Relaxed crystal structures

Pt4Sn5 (P63/mmc), relaxed in r2SCAN:
{"group": "P6_3/mmc", "cell": {"a": 4.259, "c": 24.129}, "sites": [["Pt", "4f", "1/3", "2/3", 0.5798], ["Pt", "4f", "1/3", "2/3", 0.694], ["Sn", "2c", "1/3", "2/3", 0.25], ["Sn", "4e", 0, 0, 0.1409], ["Sn", "4f", "1/3", "2/3", 0.0387]]}

Ir2PtSn3 (P63/mcm), relaxed in r2SCAN:
{"group": "P6_3/mcm", "cell": {"a": 6.996, "c": 5.583}, "sites": [["Pt", "2b", 0, 0, 0], ["Ir", "4d", "1/3", "2/3", 0], ["Sn", "6g", 0.3413, 0, 0.25]]}

PdSnTe (Pbca), relaxed in r2SCAN:
{"group": "Pbca", "cell": {"a": 6.615, "b": 6.662, "c": 13.058}, "sites": [["Pd", "8c", 0.0041, 0.179, 0.1272], ["Sn", "8c", 0.1403, 0.6796, 0.564], ["Te", "8c", 0.126, 0.0558, 0.3225]]}

Rh3Sn2Bi (P6/mmm), relaxed in r2SCAN:
{"group": "P6/mmm", "cell": {"a": 5.664, "c": 4.298}, "sites": [["Rh", "3f", 0.5, 0, 0], ["Sn", "2d", "1/3", "2/3", 0.5], ["Bi", "1a", 0, 0, 0]]}

Rh3PbSn2 (P6/mmm), no spin, relaxed in r2SCAN:
{"group": "P6/mmm", "cell": {"a": 5.667, "c": 4.283}, "sites": [["Rh", "3f", 0.5, 0, 0], ["Pb", "1a", 0, 0, 0], ["Sn", "2d", "1/3", "2/3", 0.5]]}

PtSnTe (Pbca), relaxed in r2SCAN:
{"group": "Pbca", "cell": {"a": 6.544, "b": 6.651, "c": 13.123}, "sites": [["Pt", "8c", 0.0043, 0.18, 0.1267], ["Sn", "8c", 0.1372, 0.6785, 0.5634], ["Te", "8c", 0.1235, 0.0604, 0.3196]]}

PtSnTe (Pbca), relaxed in BEEF-vdW:
{"group": "Pbca", "cell": {"a": 6.662, "b": 6.767, "c": 13.316}, "sites": [["Pt", "8c", 0.0039, 0.1789, 0.1267], ["Sn", "8c", 0.1378, 0.6797, 0.5639], ["Te", "8c", 0.1245, 0.0584, 0.32]]}

Pt4Sn5 (P63/mmc), relaxed in BEEF-vdW:
{"group": "P6_3/mmc", "cell": {"a": 4.337, "c": 24.561}, "sites": [["Pt", "4f", "1/3", "2/3", 0.58], ["Pt", "4f", "1/3", "2/3", 0.6939], ["Sn", "2c", "1/3", "2/3", 0.25], ["Sn", "4e", 0, 0, 0.1404], ["Sn", "4f", "1/3", "2/3", 0.0383]]}

Pt4ZnSn7 (P-43m), relaxed in BEEF-vdW:
{"group": "P-43m", "cell": {"a": 6.529}, "sites": [["Pt", "4e", 0.2463, 0.2463, 0.2463], ["Zn", "1a", 0, 0, 0], ["Sn", "1b", 0.5, 0.5, 0.5], ["Sn", "3c", 0, 0.5, 0.5], ["Sn", "3d", 0.5, 0, 0]]}

Pt4HgSn7 (P-43m), relaxed in BEEF-vdW:
{"group": "P-43m", "cell": {"a": 6.597}, "sites": [["Pt", "4e", 0.2564, 0.2564, 0.2564], ["Hg", "1a", 0, 0, 0], ["Sn", "1b", 0.5, 0.5, 0.5], ["Sn", "3c", 0, 0.5, 0.5], ["Sn", "3d", 0.5, 0, 0]]}

Pt4HgSn7 (P-43m), relaxed in r2SCAN:
{"group": "P-43m", "cell": {"a": 6.463}, "sites": [["Pt", "4e", 0.2562, 0.2562, 0.2562], ["Hg", "1a", 0, 0, 0], ["Sn", "1b", 0.5, 0.5, 0.5], ["Sn", "3c", 0, 0.5, 0.5], ["Sn", "3d", 0.5, 0, 0]]}

Pt4HgSn7H (R3m), no spin, relaxed in r2SCAN:
{"group": "R3m", "cell": {"a": 9.263, "c": 11.227}, "sites": [["Pt", "3a", 0, 0, 0], ["Pt", "9b", 0.1595, 0.8405, 0.3243], ["Hg", "3a", 0, 0, 0.6761], ["Sn", "3a", 0, 0, 0.2447], ["Sn", "9b", 0.1665, 0.8335, 0.0766], ["Sn", "9b", 0.1697, 0.8303, 0.5729], ["H", "3a", 0, 0, 0.8561]]}
